Relaxed structures from a DFT study of interstitial N at the 90° Shockley partial in Si (Fd-3m)

They can include metastable forms and reference structures, such as a clean host or a free molecule. Learned potentials proposed many of the starting structures, and made any amorphous part.

The defect in the dipole's cell (NSi576, charge +1), relaxed in r2SCAN:
577
Lattice="18.8602 -18.9094 0.0129 21.0645 18.9094 -0.0214 0 0 15.3992" pbc="T T T"
Si 19.633 -16.151 0.03
Si 21.822 -15.354 0.026
Si 15.068 -12.986 0.026
Si 21.729 -12.999 0.017
Si 17.291 -12.197 0.024
Si 23.914 -12.179 0.012
Si 10.551 -9.848 0.024
Si 17.262 -9.832 0.016
Si 23.882 -9.842 0.004
Si 19.489 -9.05 0.011
Si 19.522 -6.689 0.008
Si 28.301 -6.036 -0.001
Si 8.257 -5.878 0.015
Si 15.074 -5.889 0.006
Si 21.752 -5.902 0.001
Si 34.785 -3.623 0.013
Si 8.182 -3.506 0.004
Si 15.173 -3.524 0.003
Si 21.863 -3.543 -0.001
Si 3.672 -2.756 0.029
Si 17.449 -2.752 0
Si 17.754 -0.404 0.008
Si 36.638 -0.413 0.023
Si 1.071 0.396 0.048
Si 34.394 0.378 0.019
Si 20.269 2.749 0
Si 33.995 2.731 0.038
Si 7.338 2.788 0.004
Si 13.748 2.893 0.013
Si 22.519 3.545 -0.001
Si 15.957 3.605 0.002
Si 36.214 3.557 0.022
Si 29.372 5.844 0.029
Si 16.017 5.94 0.005
Si 22.622 5.903 0.001
Si 18.227 6.711 0
Si 24.866 6.679 0.005
Si 31.616 6.663 0.012
Si 24.894 9.047 0.005
Si 18.246 9.057 0.006
Si 13.843 9.823 0.02
Si 27.127 9.835 0.018
Si 20.453 9.85 0
Si 13.816 12.158 0.049
Si 20.416 12.206 0.003
Si 27.101 12.21 0.007
Si 16.005 12.948 0
Si 22.625 12.996 0.002
Si 22.528 15.354 0.004
Si 18.082 16.138 0.009
Si 30.486 -3.03 0.082
Si 3.339 -0.398 0.092
Si 7.627 0.427 0.078
Si 29.346 3.444 0.056
Si 30.651 -0.737 0.258
Si 13.354 0.611 0.26
Si 11.139 0.614 1.254
N 31.547 -0.318 1.68
Si 11.721 -3.419 1.808
Si 27.925 -0.502 1.78
Si 23.357 0.389 1.839
Si 10.58 2.864 1.759
Si 18.421 -12.983 1.946
Si 25.022 -12.964 1.923
Si 20.63 -12.196 1.94
Si 13.901 -9.84 1.937
Si 20.598 -9.839 1.933
Si 27.184 -9.828 1.902
Si 29.405 -9.108 1.922
Si 16.14 -9.049 1.943
Si 22.807 -9.044 1.931
Si 29.398 -6.789 1.925
Si 16.173 -6.675 1.941
Si 22.839 -6.691 1.925
Si 9.435 -6.626 1.936
Si 18.42 -5.9 1.934
Si 25.059 -5.915 1.914
Si 11.688 -5.816 1.873
Si 25.161 -3.557 1.907
Si 18.527 -3.538 1.934
Si 27.404 -2.825 1.928
Si 14.061 -2.697 1.906
Si 20.781 -2.748 1.919
Si 33.29 -0.544 1.884
Si 21.075 -0.399 1.901
Si 37.692 0.41 1.938
Si 23.638 2.74 1.907
Si 4.071 2.76 1.941
Si 16.972 2.757 1.931
Si 19.199 3.548 1.926
Si 25.932 3.488 1.903
Si 6.224 3.604 1.908
Si 12.715 3.726 1.918
Si 32.738 5.849 1.94
Si 19.299 5.903 1.925
Si 25.997 5.868 1.917
Si 12.736 6.033 1.926
Si 14.949 6.738 1.93
Si 21.523 6.699 1.924
Si 8.341 6.76 1.86
Si 28.268 9.041 1.942
Si 14.951 9.066 1.94
Si 21.555 9.059 1.927
Si 17.149 9.848 1.929
Si 23.779 9.847 1.927
Si 17.11 12.192 1.933
Si 23.752 12.213 1.929
Si 19.302 12.99 1.929
Si 25.975 13.013 1.932
Si 19.199 15.341 1.929
Si 21.386 16.144 1.927
Si 21.066 18.503 1.94
Si 16.318 -16.137 1.958
Si 18.521 -15.341 1.955
Si 13.912 -12.226 1.951
Si 9.432 -9.029 1.95
Si 31.58 -5.984 2.001
Si 4.828 -3.531 1.956
Si 33.723 -2.857 1.953
Si 7.053 -2.704 1.962
Si 14.536 -0.371 2.007
Si 4.471 0.414 2.011
Si 16.756 0.403 1.954
Si 32.764 3.449 1.964
Si 28.254 6.642 1.964
Si 31.547 -3.643 2.071
Si 6.786 -0.339 2.113
Si 30.435 2.736 2.059
Si 30.19 0.42 2.531
Si 11.236 -0.34 3.464
Si 26.682 0.343 3.678
Si 9.468 3.677 3.695
Si 26.089 -9.077 3.834
Si 26.093 -6.75 3.842
Si 12.795 -6.619 3.829
Si 28.31 -6.057 3.849
Si 21.754 -5.9 3.847
Si 21.866 -3.543 3.835
Si 24.1 -2.753 3.825
Si 10.658 -2.645 3.756
Si 24.407 -0.406 3.758
Si 36.598 -0.41 3.833
Si 34.317 0.381 3.798
Si 13.689 2.781 3.824
Si 20.282 2.75 3.845
Si 22.534 3.541 3.831
Si 22.633 5.905 3.841
Si 9.45 6.001 3.762
Si 18.209 6.689 3.848
Si 24.879 6.684 3.838
Si 11.643 6.764 3.848
Si 18.236 9.04 3.849
Si 24.911 9.062 3.846
Si 19.642 -16.144 3.881
Si 21.829 -15.343 3.877
Si 15.074 -12.99 3.872
Si 21.732 -12.992 3.866
Si 17.296 -12.201 3.87
Si 23.925 -12.198 3.857
Si 23.889 -9.855 3.852
Si 10.55 -9.849 3.874
Si 17.268 -9.837 3.863
Si 19.493 -9.053 3.858
Si 12.78 -9.017 3.855
Si 19.528 -6.693 3.853
Si 15.059 -5.862 3.864
Si 8.32 -5.796 3.87
Si 28.337 -3.751 3.86
Si 34.8 -3.611 3.889
Si 15.133 -3.487 3.867
Si 8.307 -3.382 3.86
Si 3.648 -2.764 3.872
Si 17.428 -2.738 3.859
Si 3.324 -0.404 3.881
Si 17.737 -0.391 3.912
Si 1.09 0.406 3.862
Si 13.436 0.425 3.899
Si 20.012 0.398 3.854
Si 27.023 2.693 3.853
Si 34.003 2.742 3.868
Si 7.293 2.89 3.859
Si 15.905 3.554 3.851
Si 36.225 3.555 3.859
Si 15.994 5.905 3.853
Si 29.363 5.855 3.925
Si 31.615 6.661 3.872
Si 11.638 9.082 3.853
Si 13.849 9.822 3.866
Si 20.443 9.839 3.852
Si 27.148 9.868 3.858
Si 13.831 12.15 3.892
Si 20.408 12.196 3.853
Si 27.143 12.26 3.852
Si 16.013 12.957 3.867
Si 22.615 12.987 3.852
Si 22.511 15.343 3.851
Si 18.095 16.145 3.853
Si 30.458 -2.868 4.025
Si 29.333 3.462 3.998
Si 7.698 0.6 4.129
Si 29.918 -0.637 4.664
Si 9.904 0.604 5.126
Si 27.696 -0.625 5.535
Si 10.445 2.847 5.628
Si 11.711 -3.427 5.741
Si 23.363 0.399 5.713
Si 8.356 6.741 5.711
Si 16.304 -16.146 5.809
Si 18.511 -15.35 5.807
Si 18.415 -12.992 5.799
Si 25.021 -12.948 5.796
Si 13.946 -12.192 5.796
Si 20.624 -12.205 5.793
Si 20.588 -9.85 5.786
Si 13.918 -9.817 5.778
Si 27.193 -9.836 5.754
Si 22.796 -9.062 5.776
Si 29.4 -9.077 5.788
Si 9.428 -9.033 5.798
Si 16.155 -9.039 5.785
Si 29.4 -6.755 5.796
Si 16.185 -6.672 5.778
Si 22.816 -6.715 5.775
Si 9.432 -6.634 5.792
Si 31.6 -6.004 5.834
Si 18.431 -5.9 5.776
Si 25.027 -5.948 5.765
Si 11.681 -5.823 5.767
Si 25.087 -3.613 5.764
Si 4.811 -3.547 5.788
Si 18.542 -3.541 5.769
Si 27.296 -2.909 5.756
Si 33.708 -2.791 5.802
Si 7.021 -2.706 5.777
Si 14.022 -2.692 5.815
Si 20.796 -2.747 5.761
Si 21.106 -0.401 5.755
Si 33.438 -0.425 5.787
Si 4.307 0.407 5.835
Si 16.601 0.408 5.836
Si 37.709 0.405 5.751
Si 4.075 2.772 5.79
Si 16.962 2.75 5.777
Si 23.615 2.751 5.762
Si 19.196 3.54 5.767
Si 25.888 3.516 5.759
Si 32.866 3.533 5.816
Si 6.234 3.626 5.803
Si 12.66 3.578 5.751
Si 12.705 5.922 5.757
Si 19.298 5.899 5.771
Si 25.98 5.889 5.767
Si 32.788 5.904 5.793
Si 14.915 6.695 5.776
Si 21.526 6.689 5.768
Si 28.227 6.684 5.814
Si 14.935 9.036 5.787
Si 21.554 9.05 5.773
Si 28.256 9.066 5.792
Si 17.142 9.816 5.776
Si 23.779 9.835 5.773
Si 17.117 12.157 5.777
Si 23.746 12.201 5.774
Si 19.301 12.987 5.778
Si 25.966 12.998 5.775
Si 19.207 15.344 5.778
Si 21.396 16.147 5.778
Si 21.106 18.511 5.77
Si 31.585 -3.68 5.89
Si 6.519 -0.373 5.891
Si 14.276 -0.333 5.942
Si 30.647 2.699 5.904
Si 31.267 0.396 6.235
Si 9.81 -0.373 7.314
Si 26.745 0.342 7.518
Si 10.407 -2.679 7.6
Si 24.442 -0.411 7.618
Si 9.464 3.669 7.587
Si 9.441 5.991 7.638
Si 19.639 -16.148 7.733
Si 21.827 -15.348 7.727
Si 15.073 -12.987 7.727
Si 21.736 -12.991 7.718
Si 17.294 -12.196 7.725
Si 23.922 -12.165 7.712
Si 10.549 -9.85 7.725
Si 17.262 -9.832 7.716
Si 23.897 -9.824 7.704
Si 12.786 -9.042 7.704
Si 19.488 -9.05 7.711
Si 26.104 -9.046 7.678
Si 12.816 -6.657 7.678
Si 19.519 -6.69 7.707
Si 26.125 -6.706 7.689
Si 8.255 -5.876 7.716
Si 15.073 -5.89 7.704
Si 21.746 -5.902 7.699
Si 28.337 -5.943 7.71
Si 28.385 -3.598 7.715
Si 34.81 -3.636 7.699
Si 8.181 -3.505 7.704
Si 15.174 -3.524 7.7
Si 21.851 -3.543 7.696
Si 3.671 -2.756 7.73
Si 17.45 -2.752 7.694
Si 24.084 -2.755 7.683
Si 17.761 -0.404 7.697
Si 36.724 -0.409 7.702
Si 20.008 0.398 7.667
Si 34.518 0.378 7.678
Si 20.269 2.748 7.694
Si 27.026 2.699 7.657
Si 34.019 2.716 7.741
Si 7.337 2.788 7.704
Si 13.75 2.89 7.711
Si 22.519 3.541 7.69
Si 29.329 3.451 7.745
Si 15.96 3.604 7.699
Si 36.228 3.558 7.724
Si 29.361 5.847 7.722
Si 16.018 5.939 7.7
Si 22.621 5.901 7.696
Si 11.647 6.73 7.677
Si 18.229 6.709 7.699
Si 24.865 6.674 7.697
Si 31.609 6.659 7.712
Si 24.892 9.044 7.701
Si 11.644 9.05 7.682
Si 18.247 9.056 7.704
Si 13.849 9.816 7.715
Si 20.455 9.848 7.7
Si 27.123 9.84 7.717
Si 13.828 12.147 7.744
Si 20.417 12.204 7.703
Si 27.098 12.213 7.707
Si 16.019 12.938 7.695
Si 22.626 12.995 7.702
Si 22.526 15.353 7.705
Si 18.103 16.135 7.705
Si 30.595 -2.855 7.841
Si 3.34 -0.398 7.798
Si 1.075 0.398 7.759
Si 7.624 0.426 7.779
Si 13.358 0.609 7.959
Si 31.15 -0.62 8.38
Si 11.142 0.613 8.952
Si 33.328 -0.61 9.426
Si 11.723 -3.418 9.507
Si 27.586 -0.434 9.542
Si 23.315 0.393 9.546
Si 10.582 2.862 9.457
Si 18.42 -12.987 9.647
Si 25.021 -12.966 9.622
Si 13.896 -12.247 9.648
Si 20.628 -12.199 9.64
Si 13.892 -9.854 9.636
Si 20.594 -9.843 9.632
Si 27.183 -9.831 9.599
Si 16.132 -9.058 9.642
Si 29.402 -9.113 9.616
Si 9.429 -9.029 9.649
Si 22.803 -9.047 9.63
Si 29.397 -6.795 9.616
Si 16.166 -6.682 9.641
Si 22.829 -6.697 9.623
Si 9.434 -6.626 9.635
Si 18.413 -5.905 9.633
Si 25.044 -5.917 9.612
Si 11.688 -5.816 9.572
Si 25.131 -3.565 9.609
Si 18.518 -3.541 9.632
Si 33.746 -2.902 9.642
Si 20.768 -2.75 9.617
Si 27.345 -2.793 9.631
Si 14.064 -2.697 9.605
Si 21.049 -0.399 9.6
Si 23.622 2.742 9.608
Si 4.07 2.759 9.643
Si 16.976 2.757 9.63
Si 32.729 3.395 9.647
Si 19.203 3.545 9.626
Si 25.912 3.495 9.604
Si 6.223 3.603 9.609
Si 12.717 3.723 9.616
Si 32.719 5.812 9.632
Si 19.301 5.901 9.625
Si 25.988 5.873 9.617
Si 12.739 6.028 9.623
Si 14.953 6.732 9.627
Si 21.526 6.695 9.624
Si 8.34 6.757 9.558
Si 28.264 9.044 9.639
Si 14.956 9.058 9.636
Si 21.555 9.056 9.628
Si 17.152 9.845 9.63
Si 23.78 9.843 9.627
Si 17.113 12.189 9.635
Si 23.751 12.21 9.63
Si 19.304 12.988 9.631
Si 25.973 13.012 9.634
Si 19.201 15.339 9.632
Si 21.387 16.143 9.632
Si 16.321 -16.143 9.662
Si 18.522 -15.343 9.658
Si 31.589 -6.033 9.703
Si 4.826 -3.532 9.659
Si 7.051 -2.704 9.663
Si 14.545 -0.371 9.704
Si 4.466 0.412 9.718
Si 16.769 0.402 9.651
Si 37.69 0.404 9.659
Si 30.378 2.662 9.725
Si 28.245 6.646 9.657
Si 21.065 18.501 9.656
Si 31.579 -3.712 9.756
Si 6.782 -0.34 9.816
Si 29.767 0.358 9.95
Si 11.241 -0.341 11.162
Si 26.504 0.369 11.442
Si 9.469 3.674 11.392
Si 26.083 -9.084 11.53
Si 26.082 -6.758 11.534
Si 12.794 -6.623 11.528
Si 28.298 -6.064 11.532
Si 21.74 -5.909 11.546
Si 28.318 -3.758 11.527
Si 21.841 -3.553 11.537
Si 24.063 -2.763 11.525
Si 10.66 -2.645 11.455
Si 24.291 -0.409 11.503
Si 36.536 -0.421 11.534
Si 34.211 0.334 11.454
Si 20.281 2.749 11.55
Si 33.977 2.709 11.55
Si 13.691 2.781 11.524
Si 22.532 3.54 11.54
Si 22.633 5.904 11.545
Si 9.449 5.997 11.458
Si 18.211 6.688 11.55
Si 24.879 6.683 11.544
Si 11.643 6.756 11.543
Si 11.638 9.072 11.545
Si 24.911 9.06 11.549
Si 19.638 -16.147 11.584
Si 21.826 -15.346 11.579
Si 15.059 -13.007 11.568
Si 21.729 -12.996 11.566
Si 17.284 -12.213 11.568
Si 23.922 -12.202 11.557
Si 10.547 -9.857 11.569
Si 23.884 -9.86 11.55
Si 17.259 -9.847 11.562
Si 19.484 -9.062 11.557
Si 12.777 -9.022 11.552
Si 19.517 -6.702 11.552
Si 15.057 -5.865 11.564
Si 8.32 -5.797 11.569
Si 34.801 -3.615 11.598
Si 15.132 -3.488 11.568
Si 8.308 -3.383 11.559
Si 3.646 -2.765 11.576
Si 17.428 -2.739 11.562
Si 3.316 -0.407 11.59
Si 17.739 -0.391 11.618
Si 1.077 0.402 11.58
Si 13.442 0.424 11.597
Si 20.014 0.397 11.569
Si 26.98 2.699 11.564
Si 7.294 2.887 11.558
Si 36.204 3.534 11.552
Si 15.908 3.552 11.552
Si 29.351 5.845 11.61
Si 15.996 5.904 11.554
Si 31.606 6.649 11.561
Si 18.235 9.039 11.552
Si 13.855 9.798 11.567
Si 20.443 9.838 11.554
Si 27.148 9.866 11.559
Si 13.84 12.117 11.59
Si 20.407 12.195 11.557
Si 27.144 12.258 11.553
Si 16.011 12.951 11.571
Si 22.614 12.985 11.554
Si 22.509 15.342 11.555
Si 18.093 16.145 11.559
Si 30.451 -2.895 11.665
Si 29.304 3.451 11.659
Si 7.702 0.598 11.829
Si 29.863 -0.645 12.091
Si 9.909 0.604 12.824
Si 27.694 -0.639 13.167
Si 10.446 2.848 13.327
Si 27.186 -9.847 13.449
Si 25.07 -3.624 13.449
Si 11.711 -3.428 13.441
Si 27.276 -2.922 13.422
Si 8.353 6.732 13.408
Si 16.285 -16.152 13.507
Si 18.497 -15.358 13.506
Si 18.406 -12.999 13.497
Si 25.018 -12.954 13.494
Si 13.94 -12.196 13.492
Si 20.616 -12.212 13.491
Si 20.581 -9.857 13.484
Si 13.915 -9.821 13.476
Si 22.789 -9.069 13.474
Si 29.396 -9.098 13.478
Si 9.429 -9.037 13.495
Si 16.152 -9.042 13.484
Si 29.386 -6.782 13.473
Si 16.183 -6.675 13.478
Si 22.807 -6.723 13.47
Si 9.433 -6.637 13.49
Si 25.016 -5.96 13.458
Si 31.589 -6.041 13.519
Si 18.428 -5.902 13.478
Si 11.682 -5.824 13.466
Si 31.559 -3.722 13.526
Si 4.813 -3.549 13.489
Si 18.539 -3.544 13.475
Si 33.675 -2.807 13.508
Si 7.023 -2.707 13.476
Si 14.022 -2.692 13.516
Si 20.791 -2.75 13.471
Si 33.346 -0.451 13.506
Si 21.092 -0.402 13.488
Si 4.312 0.406 13.534
Si 16.601 0.409 13.541
Si 23.341 0.4 13.47
Si 37.642 0.392 13.463
Si 4.074 2.769 13.49
Si 16.961 2.751 13.48
Si 23.612 2.751 13.475
Si 19.196 3.54 13.471
Si 25.886 3.522 13.478
Si 32.855 3.53 13.498
Si 6.233 3.623 13.502
Si 12.661 3.578 13.451
Si 12.705 5.922 13.457
Si 19.298 5.899 13.474
Si 25.98 5.892 13.48
Si 32.781 5.901 13.484
Si 14.916 6.692 13.48
Si 21.525 6.689 13.471
Si 28.231 6.672 13.514
Si 14.934 9.032 13.495
Si 21.554 9.05 13.475
Si 28.259 9.058 13.492
Si 17.14 9.818 13.479
Si 23.78 9.835 13.475
Si 17.111 12.161 13.484
Si 23.747 12.2 13.475
Si 19.296 12.989 13.481
Si 25.968 12.997 13.476
Si 19.2 15.347 13.485
Si 21.389 16.147 13.482
Si 21.065 18.507 13.478
Si 6.522 -0.374 13.59
Si 14.276 -0.332 13.644
Si 30.615 2.741 13.563
Si 31.121 0.418 13.692
Si 9.812 -0.373 15.012
Si 26.875 0.311 15.221
Si 10.408 -2.679 15.299
Si 24.516 -0.419 15.334
Si 9.464 3.67 15.287
Si 9.44 5.992 15.338
Si 26.087 -9.079 15.376
Si 12.788 -9.04 15.403
Si 12.816 -6.657 15.377
Si 26.088 -6.75 15.383
Si 28.289 -3.72 15.374
Si 24.103 -2.755 15.383
Si 19.997 0.399 15.387
Si 27.052 2.683 15.36
Si 11.646 6.731 15.377
Si 11.641 9.053 15.383
